Relaxed point defects in AuNa3O3 (P42/mnm)

Each is one defect in a periodic cell, named by the atoms that it adds and removes. Nearby atoms may have rearranged, and its site needn't be the most stable one. Unless it was free, the lattice is the bulk crystal's, which may come from another functional.

Au in place of one O atom (Au13Na36O35, charge -1), loosely relaxed in r2SCAN:
84
Lattice="0 9.345 4.5234 -9.345 0 4.5234 9.345 0 9.0468" pbc="T T T"
Na -1.361 1.346 2.217
O -0.936 0.844 4.485
Au 1.097 1.045 4.523
Na -3.205 1.099 4.541
O 1.007 3.03 4.53
Na -1.113 3.777 4.516
Na 1.031 6.125 4.509
O -1.201 6.207 4.503
Au -5.922 0.608 4.576
O 3.079 1.102 4.607
Na 1.465 8.139 6.623
O 5.727 1.543 6.732
O 1.592 5.799 6.725
Na 3.531 1.173 6.77
Na -1.184 1.397 6.767
O -3.424 1.536 6.837
Au -3.503 3.537 6.818
Na -8.361 3.557 6.791
O -5.576 3.615 6.816
O -1.507 3.62 6.792
Na 1.095 3.599 6.76
O 3.69 3.655 6.767
O -3.695 5.575 6.836
O -7.751 5.737 6.844
Au -5.759 5.686 6.807
Au 3.585 5.725 6.806
Na -1.184 5.878 6.764
O -5.744 7.662 6.842
Na -3.613 8.409 6.802
Na -5.644 1.35 7.071
Au 1.13 1.101 9.033
O 3.124 1.078 8.978
Na 5.622 1.074 9.012
O 1.126 3.094 9.02
Na 3.327 3.364 9
Na -1.044 3.585 9.043
Na 1.242 5.919 9.002
Na 6.016 6.076 8.995
O -2.987 8.118 9.043
Au -0.999 8.123 9.032
Na 3.53 8.239 9.039
O 1.064 8.328 9.004
O -8.735 8.523 9.01
O 7.817 0.904 9.062
O -0.918 0.995 9.067
Na -3.303 1.171 9.076
Na -6.131 3.374 9.075
Na -3.112 5.824 9.074
O -0.956 6.121 9.059
Na -5.188 7.487 9.071
Na 3.521 1.398 11.113
Au -3.59 3.53 11.274
O -1.598 3.568 11.264
Na 1.074 3.562 11.301
Au 5.759 3.584 11.306
O 7.753 3.602 11.319
O 3.688 3.71 11.292
O -3.703 5.584 11.299
O 5.614 5.647 11.256
Na -1.067 5.772 11.343
O 1.558 5.765 11.294
Au 3.553 5.772 11.278
Na 8.082 5.845 11.289
O -5.67 7.702 11.332
O 3.561 7.757 11.269
Na 1.345 7.996 11.325
Na 5.757 8.212 11.306
Na -3.516 8.415 11.297
Na -1.366 1.308 11.367
O 5.731 1.594 11.351
Au 0.862 1.33 13.518
Na -1.253 3.366 13.56
O 1.011 3.372 13.561
Na 3.245 3.421 13.588
Na 1.083 5.718 13.61
Na 5.921 5.971 13.588
O -1.09 6.292 13.569
Na 3.564 8.171 13.583
O 5.918 8.163 13.586
O -3.069 8.297 13.57
Au -1.074 8.274 13.577
Au 7.939 8.255 13.564
O 0.99 8.391 13.597
Na 1.4 8.069 15.927

Au in place of one O atom (Au13Na36O35, charge -3), loosely relaxed in r2SCAN:
84
Lattice="0 9.345 4.5234 -9.345 0 4.5234 9.345 0 9.0468" pbc="T T T"
Na -1.419 1.36 2.212
O -0.923 0.854 4.42
Au 1.118 1.065 4.473
O 1.036 3.03 4.472
Na 0.998 6.131 4.506
O -1.235 6.226 4.541
Na -3.227 1.107 4.571
O 3.097 1.148 4.592
Na -1.085 3.74 4.581
Na -3.437 5.868 4.622
Au -5.971 0.593 4.902
Na 1.518 8.179 6.609
Na -1.118 1.487 6.734
O 5.725 1.468 6.74
O 1.624 5.819 6.706
Na 3.526 1.145 6.765
O -3.317 1.467 6.849
Na -8.4 3.631 6.754
Na 1.218 3.573 6.768
O 3.698 3.594 6.821
O -0.965 3.662 6.798
O -6.173 3.859 6.791
Au 3.614 5.692 6.803
Au -6.04 5.823 6.803
Na -0.94 5.815 6.782
O -8.067 5.931 6.792
O -5.84 7.873 6.836
Na -3.582 7.977 6.778
Au -3.394 3.561 6.899
O -3.984 5.627 6.915
Na -5.508 1.791 7.16
O 3.178 1.025 9.017
Au 1.185 1.072 9.05
Na -0.957 3.507 8.994
Na -3.091 5.732 9.041
Na 1.254 5.88 8.975
Na 6.006 6.078 8.991
Na -5.164 7.488 9.002
O -2.978 8.096 9.022
Au -0.992 8.142 9.002
O 1.07 8.327 8.958
Na 3.56 8.309 8.954
O -8.779 8.539 9.019
O 7.759 0.909 9.074
O -0.865 0.97 9.088
Na 5.571 1.019 9.061
Na -3.239 1.195 9.058
O 1.239 3.057 9.108
Na 3.431 3.271 9.092
Na -6.133 3.49 9.059
O -0.939 6.152 9.073
Na 3.575 0.888 11.245
O -1.604 3.523 11.219
O 3.55 7.798 11.197
Au -3.589 3.46 11.283
Na 1.223 3.549 11.294
Au 5.733 3.616 11.337
O 7.726 3.622 11.313
O -3.672 5.507 11.307
Na -1.089 5.722 11.31
O 5.608 5.683 11.264
O 1.554 5.784 11.267
Au 3.55 5.807 11.27
Na 8.211 5.852 11.295
O -5.625 7.663 11.27
Na 1.33 8.003 11.252
Na 5.754 8.209 11.305
Na -3.536 8.537 11.278
Na -1.367 1.293 11.377
O 5.68 1.638 11.395
O 3.677 3.752 11.357
Au 0.84 1.335 13.416
Na -1.296 3.365 13.535
O 0.944 3.374 13.484
O -1.12 6.273 13.511
O 0.997 8.36 13.52
Na 3.204 3.405 13.638
Na 1.051 5.722 13.568
Na 3.526 8.113 13.558
O 5.879 8.106 13.581
O -3.063 8.295 13.583
Au -1.068 8.258 13.555
Au 7.897 8.259 13.572
Na 1.286 8.159 15.911

Au in place of one O atom (Au13Na36O35, charge -2, atomic moments summing to 0.9 μB), loosely relaxed in r2SCAN:
84
Lattice="0 9.345 4.5234 -9.345 0 4.5234 9.345 0 9.0468" pbc="T T T"
Na -1.404 1.361 2.207
O -0.933 0.856 4.446
Na -3.229 1.087 4.547
Au 1.102 1.07 4.506
O 1.021 3.047 4.506
Na -1.104 3.77 4.513
O -1.197 6.222 4.512
Na 1.038 6.165 4.495
O 3.078 1.132 4.627
Na -3.407 5.915 4.559
Au -5.963 0.59 4.842
Na 1.48 8.181 6.615
Na -1.175 1.433 6.738
O 5.712 1.499 6.742
O 1.562 5.81 6.719
Na 3.514 1.147 6.793
O -3.38 1.496 6.844
Na -8.237 3.598 6.772
Au -3.447 3.573 6.833
Na 1.078 3.589 6.772
O 3.664 3.607 6.833
O -1.279 3.656 6.788
O -5.818 3.791 6.827
Au 3.561 5.693 6.806
O -7.908 5.85 6.804
Au -5.886 5.807 6.803
Na -0.967 5.848 6.767
O -5.812 7.831 6.825
Na -3.548 8.059 6.773
O -3.839 5.688 6.872
Na -5.564 1.617 7.168
O 3.136 1.03 9.024
Au 1.145 1.085 9.043
Na -1.017 3.526 9.03
Na 1.259 5.905 9.001
Na 6.013 6.073 8.993
Na -5.16 7.493 9.025
O -2.979 8.103 9.042
Au -0.995 8.139 9.013
O 1.064 8.346 8.979
Na 3.544 8.277 8.988
O -8.756 8.545 8.996
O 7.787 0.908 9.062
O -0.905 0.987 9.062
Na 5.595 1.041 9.05
Na -3.275 1.181 9.071
O 1.167 3.076 9.055
Na 3.375 3.276 9.083
Na -6.132 3.444 9.12
Na -3.091 5.774 9.061
O -0.938 6.146 9.066
Na 3.578 0.907 11.215
O -1.632 3.553 11.238
O 3.553 7.782 11.22
Au -3.62 3.489 11.291
Na 1.227 3.544 11.296
Au 5.732 3.599 11.318
O 7.723 3.615 11.302
O 3.673 3.732 11.337
O -3.731 5.537 11.304
Na -1.066 5.742 11.323
O 5.606 5.664 11.253
O 1.553 5.781 11.28
Au 3.549 5.792 11.274
Na 8.221 5.832 11.282
O -5.675 7.666 11.278
Na 1.336 8.007 11.287
Na 5.757 8.207 11.296
Na -3.554 8.493 11.281
Na -1.377 1.309 11.37
O 5.691 1.617 11.381
Au 0.847 1.346 13.436
Na -1.259 3.374 13.545
O 1.003 3.384 13.525
O -1.104 6.286 13.533
Na 3.55 8.124 13.546
Na 3.262 3.399 13.607
Na 1.074 5.725 13.573
O 5.904 8.13 13.568
O -3.077 8.295 13.563
Au -1.082 8.269 13.552
Au 7.923 8.26 13.557
O 0.981 8.376 13.554
Na 1.311 8.112 15.897

Au in place of one Na atom (Au13Na35O36, charge +2), loosely relaxed in r2SCAN:
84
Lattice="0 9.345 4.5234 -9.345 0 4.5234 9.345 0 9.0468" pbc="T T T"
Na -1.339 1.366 2.26
O -0.959 0.969 4.514
Au -8.182 1.099 4.515
O -6.184 1.099 4.512
Au 1.101 1.096 4.523
O 3.093 1.057 4.526
Na -3.554 1.169 4.514
O 1.098 3.087 4.506
Na -1.114 3.522 4.514
Na 1.196 5.772 4.524
Na -3.239 6.05 4.527
O -0.989 6.244 4.508
Au -0.988 8.227 4.513
Au -5.725 5.837 6.72
Na -5.808 1.128 6.785
Na 3.524 1.135 6.78
Na -1.392 1.359 6.761
O 5.74 1.543 6.815
O -3.622 1.665 6.792
Na 1.109 3.506 6.792
Na -8.166 3.572 6.775
Au -3.551 3.646 6.786
O -1.572 3.612 6.773
O 3.698 3.66 6.82
O -5.61 3.835 6.809
O -3.665 5.718 6.756
O 1.566 5.714 6.817
Au 3.555 5.724 6.798
O -7.709 5.795 6.76
Na -1.079 5.809 6.79
Na 1.348 7.975 6.791
Na -3.457 8.204 6.767
O 8.458 0.942 9.048
O -1.041 0.95 9.038
Au 0.992 0.986 9.048
Na 5.938 1.135 9.05
Na -3.559 1.151 9.045
Na 3.295 3.239 9.048
Na -1.139 3.489 9.044
Na -3.313 6.027 9.035
Na 5.946 5.978 9.047
Na 3.589 8.211 9.034
O -3.111 8.29 9.037
O -8.276 8.376 9.028
O 2.985 0.866 9.051
O 1.068 2.969 9.061
Na -6.006 3.305 9.063
Na 1.125 5.876 9.067
O -1.085 6.271 9.062
Na -5.819 8.218 9.058
Au -1.112 8.258 9.05
O 0.953 8.383 9.059
Na 3.552 1.095 11.311
Na -1.344 1.344 11.316
O 5.734 1.632 11.262
Au -3.586 3.537 11.322
O -1.596 3.573 11.305
Na 1.108 3.559 11.312
Au 5.772 3.62 11.292
O 7.75 3.606 11.309
O 3.707 3.796 11.256
O -3.733 5.591 11.288
O 5.644 5.686 11.348
Na -1.25 5.794 11.306
O 1.6 5.774 11.318
Na 8.155 5.816 11.299
O -5.761 7.712 11.299
Na 1.271 8.001 11.32
Na -3.552 8.138 11.294
Na 5.835 8.254 11.34
Au 3.584 5.804 11.371
O 3.571 7.84 11.533
O 1.109 3.088 13.57
Na 3.343 3.352 13.558
Na -1.113 3.516 13.571
Na 1.082 5.894 13.563
O -1.178 6.235 13.563
Au 3.581 8.025 13.567
Au -1.249 8.216 13.564
O -3.246 8.251 13.575
O 0.79 8.315 13.571
O 6.376 8.304 13.578
O 3.605 7.877 15.612
Na 1.301 8.009 15.809

Au in place of one Na atom (Au13Na35O36, charge +1, atomic moments summing to 0.9 μB), loosely relaxed in r2SCAN:
84
Lattice="0 9.345 4.5234 -9.345 0 4.5234 9.345 0 9.0468" pbc="T T T"
Na -1.334 1.365 2.26
O -0.966 0.977 4.516
Au -8.162 1.103 4.515
O -6.162 1.108 4.507
Au 1.097 1.094 4.522
O 3.094 1.06 4.53
Na -3.552 1.165 4.511
O 1.096 3.088 4.507
Na -1.115 3.527 4.516
Na 1.193 5.781 4.525
Na -3.244 6.05 4.528
O -0.991 6.243 4.511
Au -0.963 8.24 4.514
Au -5.732 5.829 6.742
Na -5.807 1.131 6.787
Na 3.531 1.139 6.785
Na -1.393 1.36 6.759
O 5.745 1.544 6.818
O -3.618 1.653 6.793
Na 1.111 3.514 6.79
Na -8.166 3.574 6.777
Au -3.557 3.64 6.791
O -1.57 3.607 6.778
O 3.691 3.658 6.821
O -5.621 3.816 6.813
O -3.671 5.709 6.764
O 1.565 5.721 6.815
Au 3.559 5.726 6.794
O -7.721 5.792 6.764
Na -1.084 5.807 6.785
Na 1.353 7.977 6.788
Na -3.455 8.191 6.754
O -1.064 0.956 9.041
Au 0.973 0.994 9.047
Na -3.562 1.144 9.049
Na 5.958 1.111 9.047
Na 3.289 3.248 9.046
Na -1.151 3.494 9.048
Na -3.313 6.027 9.036
Na 5.943 5.977 9.046
Na -5.809 8.222 9.047
Na 3.587 8.212 9.042
O -3.113 8.286 9.031
Au -1.11 8.26 9.045
O -8.239 8.38 9.024
O 2.971 0.898 9.051
O 8.479 0.956 9.05
O 1.059 2.982 9.059
Na -6.011 3.306 9.067
Na 1.122 5.887 9.06
O -1.09 6.267 9.059
O 0.955 8.378 9.063
Na 3.562 1.093 11.303
Na -1.345 1.348 11.324
O 5.743 1.622 11.259
Au -3.588 3.543 11.321
O -1.591 3.574 11.31
Na 1.109 3.56 11.311
Au 5.77 3.614 11.291
O 7.755 3.603 11.307
O 3.7 3.78 11.254
O -3.725 5.6 11.289
O 5.64 5.679 11.342
Na -1.249 5.795 11.305
O 1.591 5.774 11.309
Au 3.58 5.799 11.349
Na 8.147 5.816 11.308
O -5.764 7.721 11.298
Na 1.279 8.002 11.326
Na -3.558 8.131 11.291
Na 5.832 8.25 11.351
O 3.57 7.839 11.521
O 1.118 3.097 13.571
Na 3.348 3.36 13.558
Na -1.108 3.521 13.572
Na 1.084 5.903 13.563
O -1.183 6.24 13.567
Au 3.579 7.994 13.57
O -3.269 8.242 13.579
Au -1.265 8.225 13.568
O 0.767 8.316 13.564
O 6.406 8.277 13.573
O 3.605 7.874 15.624
Na 1.303 8.005 15.802
